Relaxed crystal structures

K2TeSe3 (P21/c), relaxed in r2SCAN+rVV10:
{"group": "P2_1/c", "cell": {"a": 6.557, "b": 13.519, "c": 9.414, "beta": 85.36}, "sites": [["Te", "4e", 0.3087, 0.0809, 0.1843], ["Se", "4e", 0.2461, 0.2248, 0.3529], ["Se", "4e", 0.255, 0.9342, 0.3472], ["Se", "4e", 0.6887, 0.0834, 0.1255], ["K", "4e", 0.2467, 0.0833, 0.6332], ["K", "4e", 0.2607, 0.7451, 0.1191]]}

Ba2GeTe2Se2 (Pnma), relaxed in r2SCAN+rVV10:
{"group": "Pnma", "cell": {"a": 18.132, "b": 7.215, "c": 7.317}, "sites": [["Ba", "4c", 0.0248, 0.25, 0.1927], ["Ba", "4c", 0.7787, 0.25, 0.4689], ["Ge", "4c", 0.903, 0.75, 0.2876], ["Te", "4c", 0.8071, 0.75, 0.5458], ["Te", "4c", 0.043, 0.75, 0.3464], ["Se", "8d", 0.8726, 0.0074, 0.1083]]}

Ba2GeTe2Se2 (Pnma), relaxed in r2SCAN+rVV10:
{"group": "Pnma", "cell": {"a": 10.046, "b": 7.188, "c": 13.496}, "sites": [["Ba", "4c", 0.6231, 0.25, 0.3978], ["Ba", "4c", 0.9313, 0.25, 0.6463], ["Ge", "4c", 0.2507, 0.25, 0.4423], ["Te", "4c", 1.0048, 0.25, 0.3787], ["Te", "4c", 0.2687, 0.25, 0.6321], ["Se", "8d", 0.3547, 0.9804, 0.3853]]}
